Relaxed point defects in Dy5Lu3Os2Al2 (F-43m)

Each is one defect in a periodic cell, named by the atoms that it adds and removes. Nearby atoms may have rearranged, and its site needn't be the most stable one. Unless it was free, the lattice is the bulk crystal's, which may come from another functional.

One Dy vacancy (Al8Dy19Lu12Os8), relaxed in r2SCAN:
47
Lattice="6.6603 0 6.6603 0 -6.6603 -6.6603 26.6414 0 0" pbc="T T T"
Lu 3.939 -6.611 -6.514
Dy 14.585 -5.367 -5.309
Os 25.858 -5.249 -5.216
Os 11.726 -5.249 -5.132
Al 1.792 -5.01 -4.822
Al 4.484 -4.392 -4.198
Lu 20.012 -6.621 -4.127
Dy 23.396 -5.929 -3.39
Dy 25.961 -3.431 -3.306
Dy 12.573 -3.327 -3.286
Dy 9.931 -5.875 -3.177
Dy 7.418 -3.41 -3.16
Lu 26.732 -6.62 -2.72
Al 15.591 -4.367 -2.276
Al 2.412 -4.393 -2.115
Al 4.465 -2.332 -2.115
Os 21.488 -5.229 -1.523
Os 11.739 -1.436 -1.379
Dy 5.363 -5.457 -1.251
Dy 18.682 -5.293 -1.348
Dy 1.305 -1.344 -1.297
Dy 14.611 -1.35 -1.316
Dy 23.293 -3.357 -0.754
Os 8.105 -5.22 -0.719
Dy 10.051 -3.396 -0.587
Lu 24.106 -6.654 -0.052
Lu 26.64 -4.254 -0.056
Lu 15.999 -6.608 0.041
Lu 19.967 -2.463 -0.034
Lu 22.393 -0.055 -0.022
Lu 13.371 -4.107 0.14
Lu 6.757 -2.745 0.131
Dy 16.683 -3.301 0.745
Dy 30.024 -3.342 0.788
Dy 25.319 -1.365 1.224
Os 28.087 -0.92 1.416
Os 14.774 -1.558 1.545
Dy 12.029 -1.361 1.488
Al 24.369 -4.372 2.266
Al 22.267 -2.289 2.271
Lu 6.524 -0.066 2.472
Dy 27.416 -3.289 3.265
Dy 16.655 -0.712 3.339
Dy 29.935 -0.71 3.36
Al 24.366 -2.285 4.343
Lu 13.275 -0.023 4.293
Os 31.876 -1.541 5.11

One Lu vacancy (Al8Dy20Lu11Os8, net moment 0.2 μB), relaxed in r2SCAN:
47
Lattice="6.6603 0 6.6603 0 -6.6603 -6.6603 26.6414 0 0" pbc="T T T"
Dy 1.449 -5.42 -5.385
Os 11.797 -5.217 -5.113
Al 4.42 -4.332 -4.32
Lu 19.963 -6.644 -4.159
Dy 23.301 -5.92 -3.381
Dy 20.646 -3.363 -3.297
Dy 26.031 -3.372 -3.288
Dy 10.013 -5.983 -3.245
Al 2.311 -4.375 -2.286
Al 15.603 -4.381 -2.279
Al 4.42 -2.34 -2.328
Os 7.992 -5.099 -1.561
Os 21.513 -5.196 -1.464
Os 11.797 -1.547 -1.443
Dy 5.224 -5.336 -1.324
Dy 18.658 -5.349 -1.312
Dy 1.449 -1.275 -1.24
Dy 10.013 -3.415 -0.677
Dy 23.301 -3.28 -0.741
Lu 24.089 -6.634 -0.026
Lu 29.008 -6.619 -0.041
Lu 13.325 -4.093 0.002
Lu 26.641 -4.052 0.028
Lu 6.685 -2.678 0
Lu 19.963 -2.502 -0.017
Lu 9.254 -0.039 0.039
Dy 16.66 -3.334 0.704
Dy 29.977 -3.298 0.717
Dy 21.316 -5.305 1.343
Dy 25.226 -1.279 1.279
Dy 11.991 -1.363 1.363
Os 31.914 -5.068 1.485
Os 14.832 -1.476 1.476
Os 27.976 -1.576 1.576
Al 24.341 -4.363 2.292
Al 8.987 -2.323 2.323
Al 22.257 -2.257 2.257
Lu 6.685 0 2.678
Dy 14.032 -3.307 3.307
Dy 19.275 -3.299 3.299
Dy 16.66 -0.704 3.334
Dy 29.977 -0.717 3.298
Lu 13.325 -0.002 4.093
Lu 26.641 -0.028 4.052
Al 24.341 -2.292 4.363
Os 31.914 -1.485 5.068
Dy 21.316 -1.343 5.305

One Os vacancy (Al8Dy20Lu12Os7), relaxed in r2SCAN:
47
Lattice="6.6603 0 6.6603 0 -6.6603 -6.6603 26.6414 0 0" pbc="T T T"
Lu 9.072 -6.612 -6.565
Dy 1.354 -5.306 -5.295
Al 17.682 -4.378 -4.363
Lu 20.09 -6.552 -4.235
Dy 23.345 -5.96 -3.302
Dy 10.001 -5.899 -3.321
Dy 12.58 -3.338 -3.329
Lu 13.334 -6.647 -2.541
Lu 26.659 -6.643 -2.5
Al 15.597 -4.384 -2.274
Al 2.313 -4.348 -2.295
Al 17.679 -2.302 -2.264
Os 21.381 -5.26 -1.546
Os 25.152 -1.489 -1.472
Os 8.191 -5.13 -1.406
Dy 5.349 -5.309 -1.333
Dy 18.611 -5.344 -1.346
Dy 14.637 -1.37 -1.346
Dy 23.289 -3.352 -0.729
Dy 10.023 -3.298 -0.737
Lu 10.782 -6.629 -0.006
Lu 26.64 -4.083 -0.029
Lu 6.692 -2.539 -0.006
Lu 19.965 -2.521 0.037
Lu 17.46 -0.016 0.037
Lu 13.369 -4.249 0.096
Dy 16.664 -3.317 0.743
Dy 29.974 -3.327 0.713
Dy 21.326 -5.316 1.324
Dy 11.981 -1.339 1.331
Dy 25.315 -1.326 1.347
Os 18.543 -5.198 1.461
Os 31.816 -5.157 1.479
Os 28.144 -1.486 1.479
Os 14.783 -1.438 1.461
Al 11.057 -4.348 2.29
Al 8.973 -2.263 2.29
Al 22.263 -2.299 2.297
Lu 6.643 -0.017 2.549
Dy 14.082 -3.32 3.339
Dy 32.587 -3.322 3.328
Dy 16.643 -0.74 3.331
Dy 29.979 -0.714 3.328
Dy 27.341 -3.297 3.359
Al 11.06 -2.261 4.359
Dy 8.012 -1.311 5.327
Lu 29.219 -0.001 6.631

One Al vacancy (Al7Dy20Lu12Os8), relaxed in r2SCAN:
47
Lattice="6.6603 0 6.6603 0 -6.6603 -6.6603 26.6414 0 0" pbc="T T T"
Lu 17.486 -6.657 -6.637
Dy 1.272 -5.389 -5.317
Os 11.859 -5.236 -5.085
Al 4.313 -4.456 -4.441
Al 17.686 -4.376 -4.365
Lu 19.998 -6.644 -4.076
Dy 9.908 -5.929 -3.391
Dy 7.391 -3.413 -3.391
Dy 25.891 -3.383 -3.354
Dy 23.321 -5.964 -3.329
Lu 13.344 -6.637 -2.641
Al 2.216 -4.444 -2.354
Al 15.605 -4.376 -2.275
Al 17.689 -2.292 -2.274
Os 8.157 -5.164 -1.451
Os 21.436 -5.205 -1.536
Os 11.824 -1.497 -1.49
Os 25.117 -1.524 -1.503
Dy 5.317 -5.411 -1.413
Dy 18.628 -5.332 -1.283
Dy 14.649 -1.353 -1.283
Dy 23.285 -3.357 -0.718
Dy 9.979 -3.342 -0.723
Lu 10.686 -6.65 -0.014
Lu 13.286 -4.185 -0.013
Lu 26.633 -4.125 -0.025
Lu 6.67 -2.635 -0.014
Lu 19.985 -2.495 0.024
Lu 9.136 -0.035 -0.013
Dy 29.938 -3.363 0.684
Dy 16.636 -3.345 0.728
Dy 21.335 -5.306 1.299
Dy 11.939 -1.382 1.286
Dy 25.302 -1.34 1.329
Os 31.759 -5.157 1.389
Os 28.144 -1.543 1.389
Os 14.745 -1.461 1.575
Al 8.865 -2.348 2.22
Al 22.265 -2.295 2.295
Lu 6.585 -0.075 2.408
Dy 19.273 -3.313 3.319
Dy 27.338 -3.321 3.331
Dy 29.919 -0.75 3.306
Dy 16.668 -0.708 3.319
Lu 26.62 -0.022 4.193
Dy 7.91 -1.344 5.247
Lu 29.177 -0.008 6.636
